Relaxed structures: BaSnO3/LaSc0.25Y0.75O3 on LaSc0.25Y0.75O3(001)

Each layer is strained to the substrate's lattice, and an alloy is one ordered cell. In a superlattice, the layers' middles were held while the interfaces relaxed.

Bulk BaSnO3, strained in its (001) plane, started from a⁻a⁻c⁻ tilts (BaSnO3), relaxed in r2SCAN:
{"group": "P4/mmm", "cell": {"a": 4.196, "c": 4.093}, "sites": [["Ba", "1d", 0.5, 0.5, 0.5], ["O", "1b", 0, 0, 0.5], ["O", "2f", 0, 0.5, 0], ["Sn", "1a", 0, 0, 0]]}

Bulk LaSc0.25Y0.75O3, strained in its (001) plane, started from a⁻a⁻c⁻ tilts (LaSc0.25Y0.75O3), relaxed in r2SCAN:
{"group": "P-1", "cell": {"a": 5.934, "b": 5.934, "c": 8.421, "alpha": 90.15, "beta": 90.39, "gamma": 90.0}, "sites": [["La", "2i", 0.043, 0.5141, 0.7571], ["La", "2i", 0.4531, 0.0122, 0.2423], ["O", "2i", 0.0503, 0.8794, 0.2409], ["O", "2i", 0.192, 0.3065, 0.4275], ["O", "2i", 0.1934, 0.2894, 0.06], ["O", "2i", 0.2933, 0.808, 0.9407], ["O", "2i", 0.3073, 0.8068, 0.5707], ["O", "2i", 0.4467, 0.3755, 0.7507], ["Sc", "1a", 0, 0, 0], ["Y", "1b", 0, 0, 0.5], ["Y", "1e", 0.5, 0.5, 0], ["Y", "1h", 0.5, 0.5, 0.5]]}

A superlattice of the two layers (11 Ba, 13 La, 72 O, 3 Sc, 11 Sn and 10 Y atoms), relaxed in r2SCAN:
120
Lattice="5.934 0 0 0 5.934 0 0.0729 -0.1863 49.8765" pbc="T T T"
O 4.186 1.131 0.139
O 4.808 4.202 0.118
O 0.214 0.032 2.022
Ba 5.925 2.922 2.126
O 2.793 2.978 2.127
Ba 2.967 5.907 2.141
O 4.468 1.478 4.045
O 4.449 4.457 4.042
Sn 0.018 -0.012 4.095
Sn 2.949 2.956 4.122
O 1.504 1.443 4.206
O 1.453 4.424 4.203
Ba 2.976 -0.007 6.156
O 5.873 -0.003 6.151
O 3.028 2.966 6.15
Ba 5.926 2.961 6.154
Sn 5.934 0 8.185
O 1.484 1.483 8.185
O 4.451 1.484 8.186
Sn 2.967 2.967 8.185
O 1.483 4.45 8.185
O 4.45 4.451 8.186
Ba 2.966 0 10.231
O 5.935 0 10.231
O 2.966 2.967 10.231
Ba 5.935 2.967 10.231
Sn 5.934 0 12.278
O 1.484 1.483 12.278
O 4.451 1.484 12.277
Sn 2.967 2.967 12.278
O 1.483 4.45 12.278
O 4.45 4.451 12.277
Ba 2.968 0 14.324
O 5.933 0 14.324
O 2.968 2.967 14.324
Ba 5.933 2.967 14.324
O 1.472 1.491 16.347
O 1.485 4.453 16.311
Sn 5.943 -0.004 16.378
O 4.446 1.483 16.435
Sn 2.952 2.97 16.37
O 4.454 4.441 16.414
O 0.138 -0.058 18.431
Ba 2.961 0.003 18.416
O 2.808 3 18.423
Ba 5.928 2.972 18.4
O 4.48 1.503 20.253
O 4.385 4.51 20.391
Sn 5.918 0.009 20.491
Sn 2.989 2.976 20.456
O 1.55 1.403 20.63
O 1.521 4.487 20.69
O 3.222 2.71 22.43
O 5.514 0.018 22.493
La 3.051 0.163 22.494
Ba 5.947 3.034 22.52
O 1.927 4.93 24.119
O 1.143 1.767 24.389
Sc 0.137 -0.008 24.632
Y 2.95 2.959 24.624
O 4.242 1.127 24.92
O 4.843 4.196 25.019
O 0.735 0.218 26.649
La 5.9 2.67 26.599
La 3.117 5.679 26.562
O 2.253 3.311 26.703
O 4.184 1.164 28.103
O 4.783 4.119 28.166
Y 5.957 -0.036 28.806
Y 3.004 2.946 28.806
O 1.205 1.76 29.422
O 1.804 4.717 29.481
O 3.743 2.594 30.926
La 2.893 0.201 30.988
La 0.116 3.195 30.981
O 5.23 5.581 31.001
O 1.165 1.673 32.536
O 1.744 4.718 32.53
Sc 5.962 -0.072 33.035
Y 2.995 2.895 33.035
O 4.246 1.072 33.54
O 4.825 4.118 33.534
O 0.749 0.213 35.063
La 5.895 2.603 35.075
O 2.262 3.197 35.134
La 3.084 5.593 35.08
O 4.153 1.043 36.635
O 4.826 4.014 36.65
Y 5.973 -0.1 37.245
Y 3.006 2.867 37.245
O 1.187 1.719 37.841
O 1.86 4.691 37.856
La 2.928 0.14 39.411
O 3.751 2.536 39.357
La 0.118 3.13 39.416
O 5.263 5.52 39.428
O 1.188 1.619 40.947
O 1.76 4.662 40.941
Sc 5.985 -0.122 41.436
Y 3.013 2.845 41.441
O 4.272 1.028 41.947
O 4.835 4.077 41.955
O 0.788 0.169 43.45
La 5.907 2.55 43.471
O 2.273 3.153 43.527
La 3.114 5.545 43.48
O 4.193 0.996 45.018
O 4.878 3.941 45.083
Y 0.096 -0.154 45.605
Y 3.014 2.819 45.622
O 1.923 4.664 46.229
O 1.219 1.663 46.254
O 3.72 2.509 47.71
La 2.96 0.107 47.812
La 0.079 3.052 47.803
O 5.357 5.533 47.754
O 1.234 1.465 49.409
O 1.685 4.575 49.399
Sn 5.928 -0.172 49.793
Y 3.072 2.821 49.836
